Relaxed point defects in MgSiAs2 (I-42d)

Each is one defect in a periodic cell, named by the atoms that it adds and removes. Nearby atoms may have rearranged, and its site needn't be the most stable one. Unless it was free, the lattice is the bulk crystal's, which may come from another functional.

One As vacancy (As23Mg12Si12, charge +3), relaxed in r2SCAN:
47
Lattice="-8.8757 2.9586 -5.3439 -2.9586 8.8757 5.3439 2.9586 8.8757 -5.3439" pbc="T T T"
Mg -5.918 8.758 -8.06
Mg -6.155 15.032 -7.818
Si -2.707 11.395 -7.623
As -7.337 13.045 -6.733
As -7.549 7.155 -6.624
As -4.521 10.474 -6.643
Si -5.688 6.308 -5.702
Mg -2.898 8.81 -5.252
Si -5.9 11.861 -5.295
Mg -2.95 14.81 -5.29
Si -5.935 17.718 -5.344
As -7.197 10.388 -4.022
As -1.21 10.36 -3.994
As -4.591 13.291 -3.992
As -7.163 16.212 -4.046
As 1.227 7.299 -3.934
As -4.694 7.351 -3.933
Mg -2.927 5.834 -2.69
Si -0.008 8.846 -2.675
Si -5.952 8.935 -2.685
Mg -8.913 11.852 -2.724
Si -5.852 14.791 -2.716
Mg -2.903 11.827 -2.648
As -1.554 7.634 -1.39
As -4.467 10.176 -1.358
As -7.416 13.558 -1.42
As -1.455 1.724 -1.31
As -4.441 4.195 -1.272
As -7.355 7.625 -1.321
As -10.317 10.178 -1.316
As -1.44 13.544 -1.338
As -4.428 16.054 -1.332
Mg 0.019 11.793 -0.065
Mg -0.248 17.541 -0.135
Mg -0.043 6.055 -0.025
Si -3.005 8.896 -0.036
Mg -5.912 11.894 -0.042
Si -2.96 14.755 -0.022
Si -2.905 2.973 0.06
As -1.697 4.555 1.305
As -4.241 7.445 1.345
As -1.682 10.342 1.264
As -7.633 10.404 1.281
As -4.225 13.282 1.308
Si -2.966 11.772 2.579
Si -2.976 5.986 2.683
Mg -5.923 8.909 2.686

One As vacancy (As23Mg12Si12, charge -3), loosely relaxed in r2SCAN:
47
Lattice="-8.8757 2.9586 -5.3439 -2.9586 8.8757 5.3439 2.9586 8.8757 -5.3439" pbc="T T T"
Mg -5.686 11.786 -10.42
Si -3.822 11.932 -8.375
Mg -5.923 8.947 -8.132
As -7.409 7.352 -6.789
As -7.213 13.101 -6.84
As -4.522 10.468 -6.626
Mg -2.916 8.929 -5.329
Si -5.957 11.759 -5.328
Si -6.213 6.015 -5.19
As 1.197 7.411 -4.103
As -7.196 16.261 -4.061
As -4.642 7.455 -4.017
As -1.168 10.399 -4.037
As -4.691 13.306 -4.008
As -7.242 10.367 -3.903
Mg -8.048 5.471 -3.01
Si 0.022 8.883 -2.691
Mg -2.959 11.816 -2.724
Si -6.001 14.779 -2.657
Mg -3.084 5.851 -2.56
Si -5.88 8.882 -2.629
Mg -8.904 11.89 -2.583
As -4.42 3.974 -1.388
As -1.482 13.533 -1.384
As -4.456 16.072 -1.38
As -7.306 7.523 -1.34
As -1.499 7.633 -1.337
As -10.349 10.119 -1.301
As -4.468 10.215 -1.255
As -1.314 1.649 -1.221
As -7.545 13.645 -1.209
Mg 0.086 11.803 -0.158
Mg -5.775 5.758 -0.074
Si -2.807 3.089 0.007
Si -8.82 8.848 -0.032
Si -2.962 8.902 0.024
Si -3.011 14.77 -0.035
Mg -0.043 5.924 0.053
Mg -6.1 11.868 0.083
As -1.645 10.408 1.309
As -4.29 13.308 1.336
As -4.221 7.395 1.361
As -7.883 10.485 1.413
As -1.476 4.331 1.556
Si -2.868 5.886 2.64
Mg -5.946 9.019 2.694
Si -2.945 11.877 2.684

One As vacancy (As23Mg12Si12, charge +1), loosely relaxed in r2SCAN:
47
Lattice="-8.8757 2.9586 -5.3439 -2.9586 8.8757 5.3439 2.9586 8.8757 -5.3439" pbc="T T T"
Mg -5.893 11.781 -10.585
Mg -5.903 8.812 -7.947
As -7.334 13.12 -6.777
As -4.461 10.605 -6.7
As -7.44 7.134 -6.635
Mg -2.955 8.867 -5.369
Si -5.927 11.858 -5.352
Si -5.97 5.865 -5.286
Mg -2.963 14.788 -5.303
Si -5.915 17.712 -5.341
As -4.691 7.381 -4.016
As -7.195 10.356 -4.048
As -1.265 10.358 -4.044
As -4.674 13.305 -3.973
As -7.195 16.248 -3.995
As 1.273 7.344 -3.944
Mg -8.866 5.976 -2.771
Si -5.93 2.964 -2.711
Mg -2.948 5.933 -2.69
Si -5.922 8.894 -2.695
Si 0.002 8.883 -2.703
Mg -8.873 11.823 -2.698
Mg -2.947 11.832 -2.682
Si -5.946 14.781 -2.64
Mg -2.951 17.766 -2.614
As -4.457 4.249 -1.366
As -7.378 7.588 -1.365
As -1.489 7.649 -1.364
As -4.436 10.145 -1.354
As -1.417 1.686 -1.261
As -10.327 10.155 -1.298
As -7.443 13.491 -1.297
As -1.47 13.533 -1.345
As -4.443 16.036 -1.314
Mg -0.024 5.951 -0.051
Mg 0.029 11.83 -0.051
Si -2.959 2.97 -0.012
Si -2.967 8.89 -0.011
Mg -5.904 11.83 -0.018
Si -2.949 14.766 0.007
As -1.714 4.491 1.302
As -4.238 7.429 1.343
As -7.61 10.356 1.318
As -1.665 10.352 1.306
As -4.221 13.297 1.348
Si -2.974 5.966 2.692
Si -2.942 11.803 2.654

One As vacancy (As23Mg12Si12, charge -1), loosely relaxed in r2SCAN:
47
Lattice="-8.8757 2.9586 -5.3439 -2.9586 8.8757 5.3439 2.9586 8.8757 -5.3439" pbc="T T T"
Mg -5.906 8.965 -8.096
Si -3.244 11.733 -8.09
As -7.43 7.326 -6.83
As -7.236 13.101 -6.821
As -4.43 10.416 -6.511
Mg -8.799 14.758 -5.444
Si -6.326 5.903 -5.291
Si -5.927 11.772 -5.332
Mg -2.93 14.721 -5.324
Si -5.871 17.678 -5.335
Mg -2.962 8.742 -5.209
Mg -8.245 3.274 -4.939
As 1.355 7.529 -4.148
As -4.807 7.301 -4.015
As -7.258 10.347 -3.992
As -1.266 10.365 -4.006
As -4.707 13.293 -3.962
As -7.205 16.247 -4.013
Mg -8.63 5.856 -2.989
Mg -3.054 5.88 -2.698
Si -5.942 8.857 -2.686
Si 0.05 8.889 -2.738
Mg -2.983 11.829 -2.664
Mg -8.897 11.859 -2.668
Si -6.009 14.765 -2.614
Mg -2.87 17.766 -2.544
As -4.523 4.12 -1.432
As -7.38 7.526 -1.378
As -1.514 7.649 -1.428
As -1.452 13.531 -1.363
As -4.5 10.159 -1.32
As -4.441 16.033 -1.325
As -1.288 1.683 -1.18
As -10.307 10.177 -1.223
As -7.572 13.575 -1.231
Mg -0.054 5.953 -0.083
Si -2.963 2.956 -0.029
Si -2.967 8.904 -0.031
Mg -6.043 11.852 0.012
Si -2.91 14.808 -0.01
As -1.675 4.442 1.322
As -4.202 7.403 1.333
As -1.68 10.386 1.291
As -4.255 13.335 1.282
As -7.619 10.285 1.409
Si -2.973 11.889 2.634
Si -2.913 5.967 2.709

One As vacancy (As23Mg12Si12, charge +2, atomic moments summing to 0.4 μB), loosely relaxed in r2SCAN:
47
Lattice="-8.8757 2.9586 -5.3439 -2.9586 8.8757 5.3439 2.9586 8.8757 -5.3439" pbc="T T T"
Mg -5.887 8.811 -8.024
Mg -6.053 14.943 -7.921
Si -2.873 11.629 -7.842
As -7.497 7.197 -6.689
As -7.339 13.06 -6.732
As -4.476 10.498 -6.62
Si -5.816 6.136 -5.543
Mg -2.898 8.835 -5.288
Si -5.907 11.84 -5.313
Mg -2.946 14.791 -5.292
Si -5.914 17.72 -5.34
As -4.682 7.372 -3.965
As -7.205 10.37 -4.021
As -1.23 10.362 -4.001
As -4.631 13.294 -3.983
As -7.176 16.234 -4.032
As 1.242 7.32 -3.942
Mg -2.948 5.869 -2.677
Si -5.939 8.915 -2.688
Si -0.003 8.86 -2.682
Mg -8.899 11.846 -2.71
Mg -2.927 11.829 -2.66
Si -5.892 14.797 -2.692
Mg -2.95 17.772 -2.642
As -1.527 7.638 -1.376
As -4.456 10.16 -1.352
As -7.427 13.539 -1.378
As -1.44 1.713 -1.294
As -4.449 4.205 -1.302
As -7.356 7.605 -1.331
As -10.314 10.157 -1.315
As -1.454 13.538 -1.341
As -4.432 16.048 -1.329
Mg 0.025 11.811 -0.058
Mg -0.151 17.592 -0.064
Si -2.928 2.968 0.034
Mg -0.037 6.005 -0.031
Si -2.989 8.892 -0.023
Mg -5.928 11.864 -0.037
Si -2.959 14.759 -0.012
As -1.695 4.516 1.311
As -4.234 7.432 1.346
As -7.606 10.368 1.306
As -1.678 10.351 1.282
As -4.238 13.29 1.316
Si -2.963 11.794 2.605
Si -2.97 5.969 2.685

One As vacancy (As23Mg12Si12, charge -2, atomic moments summing to 0.3 μB), loosely relaxed in r2SCAN:
47
Lattice="-8.8757 2.9586 -5.3439 -2.9586 8.8757 5.3439 2.9586 8.8757 -5.3439" pbc="T T T"
Mg -5.904 8.918 -8.066
Si -3.215 11.739 -8.111
As -7.464 7.299 -6.794
As -7.252 13.1 -6.784
As -4.412 10.41 -6.529
Si -0.01 11.825 -5.356
Mg -8.786 14.769 -5.408
Si -6.46 5.776 -5.267
Si -5.906 11.767 -5.341
Si -5.876 17.7 -5.328
Mg -3.01 8.685 -5.212
Mg -8.117 3.44 -4.929
As 1.393 7.527 -4.128
As -4.891 7.222 -4.033
As -1.274 10.323 -4.011
As -7.252 10.357 -3.99
As -4.636 13.291 -4.029
As -7.163 16.243 -3.995
Mg -8.668 5.882 -3.01
Mg -3.066 5.877 -2.723
Si -5.958 8.831 -2.698
Si 0.061 8.87 -2.72
Mg -2.963 11.825 -2.675
Mg -8.879 11.894 -2.634
Si -5.929 14.734 -2.639
Mg -2.873 17.795 -2.543
As -4.501 4.107 -1.44
As -7.411 7.537 -1.376
As -1.522 7.63 -1.419
As -4.497 10.143 -1.345
As -1.452 13.538 -1.339
As -7.534 13.634 -1.265
As -4.41 16.046 -1.331
As -1.286 1.68 -1.164
As -10.323 10.208 -1.208
Mg -6.06 11.868 -0.056
Mg -5.866 5.865 -0.045
Mg -0.07 5.936 -0.045
Si -2.97 8.907 -0.028
Si -2.9 14.823 0.011
As -4.23 7.42 1.332
As -1.689 10.395 1.294
As -4.272 13.333 1.261
As -1.724 4.458 1.363
As -7.594 10.295 1.397
Si -3 11.894 2.635
Si -2.941 5.991 2.721

One Mg vacancy (As24Mg11Si12, charge -2), relaxed in r2SCAN:
47
Lattice="-8.8757 2.9586 -5.3439 -2.9586 8.8757 5.3439 2.9586 8.8757 -5.3439" pbc="T T T"
Mg -5.948 8.971 -8.184
As -7.347 7.23 -6.729
As -4.454 10.583 -6.736
As -7.416 13.106 -6.722
Mg -2.956 8.905 -5.402
Si -5.946 11.831 -5.381
Si -5.931 5.918 -5.336
Mg -8.87 8.866 -5.346
As -7.232 4.29 -4.247
As 1.316 7.542 -4.201
As -4.632 7.427 -4.033
As -7.211 10.382 -3.972
As -1.27 10.375 -4.031
As -4.658 13.298 -4.026
As -7.162 16.255 -4.025
Si -5.932 2.998 -2.755
Mg -8.842 5.803 -2.849
Mg -2.961 5.927 -2.68
Si 0.002 8.833 -2.742
Si -5.922 8.865 -2.681
Mg -2.964 11.828 -2.672
Si -5.916 14.777 -2.678
Si 0.058 14.805 -2.597
Mg -8.979 11.795 -2.532
Mg -2.847 17.791 -2.519
As -4.458 4.239 -1.358
As -7.406 7.549 -1.399
As -1.483 7.621 -1.331
As -4.448 10.135 -1.311
As -7.395 13.529 -1.328
As -1.501 13.529 -1.324
As -4.429 16.037 -1.335
As -1.328 1.638 -1.124
As -10.477 10.198 -1.111
Si -2.939 2.962 -0.061
Si -8.872 8.859 -0.053
Mg -5.906 5.93 0.007
Si -2.962 8.868 0.038
Mg -5.949 11.814 0.047
Mg -0.01 11.822 0
Si -2.952 14.812 0.051
As -1.713 4.443 1.34
As -4.218 7.384 1.391
As -7.588 10.279 1.391
As -1.704 10.364 1.38
As -4.229 13.293 1.351
Si -3.001 11.829 2.746

One Mg vacancy (As24Mg11Si12, charge -1, atomic moments summing to 0.5 μB), relaxed in r2SCAN:
47
Lattice="-8.8757 2.9586 -5.3439 -2.9586 8.8757 5.3439 2.9586 8.8757 -5.3439" pbc="T T T"
Mg -5.925 8.962 -8.172
As -7.337 7.241 -6.713
As -4.46 10.579 -6.725
As -7.417 13.111 -6.712
Mg -2.964 8.896 -5.394
Si -5.949 11.833 -5.373
Si -5.915 5.923 -5.339
Mg -8.87 8.879 -5.346
As -7.254 4.333 -4.235
As 1.321 7.535 -4.194
As -4.638 7.423 -4.016
As -7.212 10.381 -3.971
As -1.28 10.373 -4.029
As -4.655 13.297 -4.029
As -7.158 16.251 -4.014
Si -5.955 2.977 -2.757
Mg -8.85 5.826 -2.799
Mg -2.952 5.932 -2.685
Si -5.927 8.873 -2.675
Si 0.008 8.854 -2.738
Mg -2.972 11.829 -2.67
Si -5.918 14.764 -2.677
Si 0.055 14.807 -2.592
Mg -2.888 17.718 -2.569
Mg -8.964 11.796 -2.541
As -4.457 4.232 -1.389
As -7.406 7.561 -1.387
As -1.475 7.621 -1.345
As -4.448 10.138 -1.312
As -7.395 13.521 -1.325
As -1.492 13.521 -1.327
As -4.444 16.022 -1.321
As -1.407 1.66 -1.206
As -10.468 10.199 -1.113
Si -2.969 2.985 -0.026
Mg -5.906 5.921 -0.001
Si -8.872 8.851 -0.034
Si -2.954 8.874 0.021
Mg -5.937 11.821 0.041
Mg -0.003 11.827 0.007
Si -2.941 14.799 0.038
As -1.7 4.445 1.345
As -4.198 7.373 1.368
As -7.592 10.296 1.381
As -1.688 10.353 1.374
As -4.218 13.288 1.367
Si -2.944 11.835 2.736

One Si vacancy (As24Mg12Si11, charge -4), relaxed in r2SCAN:
47
Lattice="-8.8757 2.9586 -5.3439 -2.9586 8.8757 5.3439 2.9586 8.8757 -5.3439" pbc="T T T"
Mg -5.89 11.813 -10.621
Si -2.916 11.693 -8.016
Mg -5.825 9.053 -7.893
Mg -6.009 14.598 -7.828
As -7.397 7.22 -6.696
As -4.47 10.815 -6.62
As -7.433 12.941 -6.485
Si -5.941 5.887 -5.368
Mg -3.127 9.007 -5.439
Mg -8.827 14.782 -5.416
Si -0.032 11.839 -5.329
Si -5.891 17.711 -5.344
Mg -8.825 8.916 -5.226
Mg -3.024 14.645 -5.175
As -6.997 10.318 -4.138
As -1.369 10.378 -4.055
As -4.863 13.265 -4.07
As -7.139 4.408 -3.961
As -4.685 7.371 -4.024
As -7.198 16.32 -3.954
As 1.218 7.458 -3.921
Mg -8.713 11.745 -2.866
Mg -3.095 11.94 -2.787
Mg -2.961 5.918 -2.709
Si -6.075 8.804 -2.712
Si -5.794 14.827 -2.704
Mg -2.961 17.746 -2.674
Si -0.037 9.054 -2.6
Si 0.029 14.781 -2.647
As -4.418 4.23 -1.361
As -1.479 7.592 -1.354
As -4.442 10.06 -1.429
As -7.406 13.581 -1.426
As -1.469 1.687 -1.31
As -10.3 10.172 -1.348
As -1.502 13.541 -1.329
As -7.396 7.47 -1.249
As -4.469 16.163 -1.229
Mg -5.876 11.856 -0.194
Si -2.971 8.859 -0.04
Si -2.94 14.869 0.01
As -7.493 10.366 1.21
As -4.208 7.367 1.342
As -1.687 10.344 1.32
As -4.211 13.302 1.288
As -1.663 4.395 1.379
Si -2.943 11.823 2.665

One Si vacancy (As24Mg12Si11, charge -3, atomic moments summing to 0.5 μB), loosely relaxed in r2SCAN:
47
Lattice="-8.8757 2.9586 -5.3439 -2.9586 8.8757 5.3439 2.9586 8.8757 -5.3439" pbc="T T T"
Mg -5.888 11.823 -10.637
Si -2.92 11.722 -8.025
Mg -5.845 9.004 -7.911
Mg -5.915 14.655 -7.893
As -7.406 7.215 -6.691
As -4.522 10.824 -6.645
As -7.39 12.986 -6.58
Si -5.925 5.901 -5.379
Mg -3.128 9.018 -5.395
Si -0.02 11.83 -5.333
Mg -8.835 14.78 -5.324
Mg -8.836 8.889 -5.211
Mg -3.021 14.66 -5.176
As -7.045 10.345 -4.146
As -4.88 13.28 -4.093
As -7.123 4.412 -3.992
As -4.694 7.39 -4.017
As 1.244 7.414 -3.961
As -1.342 10.393 -4.007
As -7.173 16.316 -3.954
Mg -8.737 11.739 -2.815
Mg -3.108 11.957 -2.781
Mg -2.972 5.915 -2.709
Si -6.061 8.85 -2.724
Si -5.795 14.823 -2.689
Si -0.023 8.941 -2.639
Si 0.021 14.778 -2.639
As -4.438 10.079 -1.426
As -7.4 13.574 -1.415
As -1.47 1.681 -1.319
As -4.424 4.231 -1.345
As -7.368 7.507 -1.257
As -1.481 7.569 -1.338
As -10.316 10.164 -1.335
As -1.499 13.518 -1.324
As -4.472 16.174 -1.229
Mg -5.886 11.85 -0.165
Si -8.849 8.842 -0.009
Si -2.972 8.862 -0.04
Si -2.96 14.845 -0.003
As -7.513 10.359 1.233
As -4.202 7.363 1.338
As -1.692 10.324 1.339
As -4.219 13.299 1.297
As -1.678 4.384 1.395
Mg -5.912 8.864 2.663
Si -2.947 11.823 2.665

One interstitial As atom (As25Mg12Si12, charge +1), loosely relaxed in r2SCAN:
49
Lattice="-8.8757 2.9586 -5.3439 -2.9586 8.8757 5.3439 2.9586 8.8757 -5.3439" pbc="T T T"
As -6.236 13.46 -9.108
Mg -5.852 8.813 -8.091
Si -2.86 11.779 -7.96
Mg -6.278 15.435 -7.53
As -7.348 7.212 -6.69
As -4.394 10.512 -6.717
As -7.345 12.987 -6.7
Si -5.841 5.965 -5.393
Mg -2.925 8.831 -5.353
Mg -8.837 8.877 -5.333
Si -5.824 11.773 -5.344
As -6.865 4.052 -4.381
As -4.583 13.3 -4.057
As -7.1 16.244 -4.134
As 1.2 7.217 -4.022
As -4.601 7.381 -3.99
As -1.193 10.307 -4.045
As -7.141 10.357 -4.015
Mg -2.867 11.835 -2.751
Mg -2.928 5.885 -2.672
Si 0.003 8.774 -2.71
Si -5.825 8.916 -2.709
Mg -8.831 11.877 -2.708
Si -5.861 14.778 -2.747
Mg -2.887 17.811 -2.484
As -10.236 10.107 -1.408
As -4.351 10.189 -1.398
As -7.347 13.556 -1.394
As -1.479 13.551 -1.367
As -4.422 16.023 -1.359
As -4.393 4.221 -1.286
As -1.478 7.583 -1.319
As -7.197 7.689 -1.258
As -1.28 1.753 -1.204
Mg -5.911 11.799 -0.074
Mg 0 11.848 -0.079
Mg -0.076 17.4 -0.078
Si -2.905 2.974 0.032
Si -8.745 8.917 0.023
Si -2.933 8.916 -0.025
Si -3.04 14.685 -0.013
Mg -5.811 5.936 0.077
As -1.805 4.615 1.338
As -1.627 10.375 1.289
As -4.274 13.221 1.334
As -4.252 7.559 1.387
As -7.483 10.343 1.411
Si -2.881 11.845 2.632
Si -3.028 6.033 2.661

One interstitial As atom (As25Mg12Si12, charge +3), loosely relaxed in r2SCAN:
49
Lattice="-8.8757 2.9586 -5.3439 -2.9586 8.8757 5.3439 2.9586 8.8757 -5.3439" pbc="T T T"
As -6.51 13.704 -9.014
Mg -5.847 8.867 -8.169
Si -2.913 11.842 -7.925
As -7.327 7.211 -6.808
Mg -6.47 15.497 -6.832
As -4.41 10.52 -6.74
As -7.449 12.987 -6.648
Si -5.876 5.997 -5.445
Mg -8.739 8.842 -5.39
Mg -2.927 8.826 -5.408
Si -5.811 11.768 -5.353
Mg -2.878 14.778 -5.25
As -7.082 4.311 -4.169
As 1.295 7.381 -4.088
As -7.042 16.248 -4.15
As -4.609 7.372 -4.041
As -7.118 10.34 -4.034
As -1.258 10.316 -4.049
As -4.6 13.273 -4.026
Mg -2.923 5.879 -2.746
Si -0.058 8.768 -2.749
Si -5.808 8.89 -2.72
Mg -8.786 11.83 -2.72
Mg -2.907 11.797 -2.686
Si -5.863 14.752 -2.716
Si 0.101 14.736 -2.589
As -1.403 1.714 -1.406
As -10.18 10.086 -1.368
As -7.372 13.532 -1.377
As -4.388 16.057 -1.424
As -4.402 4.276 -1.312
As -1.449 7.516 -1.341
As -4.363 10.12 -1.333
As -1.436 13.492 -1.346
As -7.183 7.698 -1.239
Si -2.98 2.89 -0.084
Mg -5.844 11.86 -0.075
Si -2.942 14.79 -0.072
Si -2.9 8.822 -0.04
Si -8.671 8.985 0.06
Mg -0.128 11.834 0.13
As -1.598 4.324 1.292
As -4.174 13.314 1.264
As -4.058 7.307 1.36
As -1.686 10.266 1.359
As -7.512 10.484 1.398
Mg -5.83 8.842 2.612
Si -2.908 11.853 2.582
Mg -2.955 8.719 5.106

One interstitial As atom (As25Mg12Si12, charge -1), loosely relaxed in r2SCAN:
49
Lattice="-8.8757 2.9586 -5.3439 -2.9586 8.8757 5.3439 2.9586 8.8757 -5.3439" pbc="T T T"
Mg -5.94 8.811 -8.185
Si -2.976 11.771 -8.046
As -7.29 7.08 -6.764
As -4.503 10.543 -6.736
As -7.404 13.32 -6.469
Si -5.897 11.864 -5.364
Si -5.926 5.825 -5.341
Mg -3.033 8.901 -5.349
Mg -2.933 14.762 -5.321
Mg -8.853 14.984 -5.053
As -7.245 4.283 -4.091
As -7.191 10.344 -4.113
As -1.313 10.444 -4.052
As -4.669 7.354 -4.008
As -4.612 13.316 -3.971
As -6.981 16.318 -3.884
As 0.992 7.553 -3.358
Mg -8.912 5.911 -2.806
Mg -8.862 11.874 -2.829
Si -5.96 8.862 -2.727
Mg -3.017 11.819 -2.664
Si -5.829 14.767 -2.577
Mg -2.963 17.631 -2.555
Mg -3.053 5.995 -2.481
Si -0.176 9.242 -2.404
As -0.916 13.096 -1.887
As -7.362 7.533 -1.39
As -10.177 10.115 -1.443
As -7.39 13.478 -1.361
As -4.493 4.165 -1.331
As -4.545 10.172 -1.33
As -1.459 1.539 -1.228
As -1.622 7.821 -1.239
As -4.461 16.032 -1.137
Mg 0.211 6.119 -0.532
Si -2.92 2.954 -0.056
As -1.065 14.635 -0.084
Si -8.758 8.847 -0.035
Si -3.131 8.941 0.092
Mg -5.953 11.865 0.063
Mg -0.166 17.303 0.054
Si -3.208 14.984 0.563
As -1.403 4.513 0.885
As -1.791 10.431 1.316
As -4.215 7.332 1.404
As -7.53 10.3 1.383
As -4.397 13.275 1.622
Si -2.623 5.842 2.382
Si -3.007 11.759 2.786

One interstitial As atom (As25Mg12Si12, charge -3), loosely relaxed in r2SCAN:
49
Lattice="-8.8757 2.9586 -5.3439 -2.9586 8.8757 5.3439 2.9586 8.8757 -5.3439" pbc="T T T"
Mg -5.826 8.719 -8.136
Si -2.94 11.746 -7.988
As -7.299 7.039 -6.707
As -4.32 10.373 -6.683
As -7.398 13.328 -6.44
Si -5.921 11.716 -5.504
Mg -2.654 8.49 -5.413
Si -5.915 5.771 -5.333
Mg -2.956 14.79 -5.188
Si -0.53 6.464 -4.411
As -7.083 16.32 -4.154
As -4.627 7.325 -4.057
As -7.215 10.282 -4.138
As -1.274 10.358 -4.1
As -4.744 13.247 -4.136
As -7.236 4.261 -4.013
As -1.395 4.379 -3.604
As 1.168 7.487 -2.889
Mg -3.024 11.828 -2.858
Mg -8.853 11.867 -2.875
Si -5.898 8.876 -2.77
Si -5.944 14.781 -2.837
Mg -8.87 5.924 -2.733
Mg -3.01 17.628 -2.562
Mg -3.038 5.996 -2.483
Si -0.137 9.253 -2.38
As -1.21 13.381 -1.847
As -4.307 15.67 -1.546
As -7.294 7.575 -1.383
As -10.212 10.177 -1.431
As -4.519 10.252 -1.382
As -7.401 13.482 -1.433
As -4.492 4.202 -1.257
As -1.458 1.492 -1.16
As -1.645 7.85 -1.243
Mg 0.166 6.093 -0.559
Si -8.739 8.92 -0.085
Si -2.904 2.958 -0.02
Mg -5.874 11.989 0.046
Si -3.116 9.018 0.051
Mg -0.136 12.108 0.086
As -1.356 14.869 0.062
Mg -0.198 17.274 0.218
As -1.417 4.514 0.99
As -7.484 10.363 1.346
As -1.758 10.456 1.309
As -4.176 7.424 1.383
Si -2.669 5.896 2.42
Si -3.002 11.703 2.83

One interstitial As atom (As25Mg12Si12, charge +2, atomic moments summing to 0.5 μB), loosely relaxed in r2SCAN:
49
Lattice="-8.8757 2.9586 -5.3439 -2.9586 8.8757 5.3439 2.9586 8.8757 -5.3439" pbc="T T T"
As -6.322 13.639 -8.941
Mg -5.84 8.821 -8.161
Si -2.845 11.792 -7.923
Mg -6.512 15.567 -7.044
As -7.338 7.2 -6.761
As -4.386 10.494 -6.741
As -7.388 12.963 -6.679
Si -5.865 5.962 -5.424
Mg -8.797 8.832 -5.355
Mg -2.918 8.813 -5.375
Si -5.803 11.748 -5.357
As -6.965 4.176 -4.207
As -7.052 16.239 -4.197
As 1.262 7.314 -4.063
As -4.588 13.274 -4.051
As -4.607 7.359 -4.026
As -7.128 10.334 -4.045
As -1.221 10.302 -4.04
Si -5.869 14.752 -2.752
Mg -2.933 5.865 -2.707
Si -0.036 8.755 -2.726
Si -5.817 8.896 -2.732
Mg -8.81 11.833 -2.737
Mg -2.874 11.822 -2.727
As -10.218 10.114 -1.381
As -4.348 10.149 -1.396
As -7.371 13.531 -1.406
As -1.452 13.54 -1.37
As -4.413 16.032 -1.407
As -1.355 1.735 -1.319
As -4.383 4.238 -1.263
As -1.471 7.535 -1.324
As -7.196 7.693 -1.273
Mg -5.857 11.835 -0.108
Si -2.985 14.748 -0.05
Mg -0.026 17.559 -0.142
Si -2.911 2.927 0.009
Si -2.932 8.862 -0.042
Si -8.681 8.979 0.026
Mg -0.1 11.828 0.029
Mg -5.839 5.928 0.076
As -1.669 10.304 1.321
As -4.22 13.275 1.287
As -1.698 4.485 1.355
As -4.188 7.455 1.371
As -7.462 10.426 1.391
Si -2.906 11.842 2.601
Si -2.949 5.969 2.677
Mg -5.846 8.899 2.74

One interstitial Mg atom (As24Mg13Si12, charge +2), relaxed in r2SCAN:
49
Lattice="-8.8757 2.9586 -5.3439 -2.9586 8.8757 5.3439 2.9586 8.8757 -5.3439" pbc="T T T"
Mg -5.894 11.857 -10.624
Mg -5.894 8.894 -7.983
Si -2.947 11.844 -7.986
As -4.439 10.6 -6.66
As -7.388 13.1 -6.719
As -7.351 7.22 -6.608
Mg -2.969 8.876 -5.39
Si -5.933 11.862 -5.368
Mg -8.729 14.833 -5.363
Si -5.89 5.935 -5.294
Mg -8.864 8.886 -5.288
As -1.218 10.292 -4.082
As -4.7 13.384 -4.076
As -7.144 4.449 -3.978
As -4.625 7.44 -3.986
As 1.303 7.395 -3.977
As -7.181 10.403 -4.001
As -7.162 16.314 -3.971
Mg -2.963 11.832 -3.059
Si -5.942 8.904 -2.712
Si 0.011 8.868 -2.681
Si -5.915 14.806 -2.667
Mg -8.815 5.926 -2.644
Mg -3.031 5.976 -2.578
Mg -8.814 11.806 -2.571
As -1.507 13.545 -1.387
As -1.457 1.687 -1.296
As -4.427 4.214 -1.287
As -1.439 7.608 -1.316
As -7.369 7.667 -1.321
As -10.374 10.143 -1.29
As -4.398 10.152 -1.345
As -7.386 13.568 -1.309
As -4.436 16.071 -1.341
Mg -2.942 11.854 -0.135
Si -2.927 2.961 0.014
Mg -5.908 5.95 -0.019
Si -2.929 8.822 0.022
Si -8.861 8.899 0.024
Si -2.955 14.873 0.012
Mg -6.024 11.845 0.057
As -1.656 4.414 1.367
As -4.218 7.386 1.358
As -7.609 10.341 1.4
As -1.631 10.352 1.408
As -4.224 13.361 1.434
Si -2.894 5.922 2.641
Mg -5.889 8.882 2.7
Si -2.919 11.851 2.819

One interstitial Mg atom (As24Mg13Si12, charge +1, atomic moments summing to 0.4 μB), relaxed in r2SCAN:
49
Lattice="-8.8757 2.9586 -5.3439 -2.9586 8.8757 5.3439 2.9586 8.8757 -5.3439" pbc="T T T"
Mg -5.882 11.83 -10.643
Mg -5.903 8.888 -8.017
Si -2.95 11.832 -7.983
As -4.446 10.582 -6.67
As -7.395 13.103 -6.724
As -7.329 7.204 -6.612
Mg -2.969 8.86 -5.379
Si -5.935 11.856 -5.378
Mg -8.769 14.822 -5.36
Si -5.883 5.911 -5.3
Mg -8.867 8.888 -5.345
As -1.242 10.311 -4.07
As -4.694 13.375 -4.087
As -7.15 4.436 -3.978
As -4.637 7.42 -3.981
As 1.281 7.384 -4.008
As -7.185 10.38 -4.027
As -7.159 16.305 -3.994
Mg -2.963 11.863 -2.975
Mg -8.838 5.93 -2.67
Si -5.96 8.885 -2.712
Si 0.006 8.871 -2.702
Si -5.909 14.803 -2.677
Mg -8.768 11.822 -2.594
Mg -3.057 5.988 -2.526
As -4.404 10.188 -1.376
As -1.52 13.539 -1.401
As -1.466 1.677 -1.271
As -4.454 4.21 -1.27
As -7.387 7.642 -1.329
As -1.444 7.629 -1.328
As -10.303 10.185 -1.315
As -7.357 13.562 -1.303
As -4.429 16.055 -1.343
Mg -2.972 11.88 -0.069
Si -2.936 2.969 0.021
Mg -5.904 5.967 0.002
Si -8.85 8.9 0.01
Si -2.919 8.866 0.006
Si -2.99 14.81 0.022
Mg -6.001 11.858 0.076
As -1.641 4.441 1.323
As -4.169 7.403 1.336
As -7.597 10.332 1.403
As -1.629 10.347 1.453
As -4.262 13.385 1.538
Si -2.84 5.965 2.632
Mg -5.867 8.86 2.692
Si -2.931 11.846 2.846
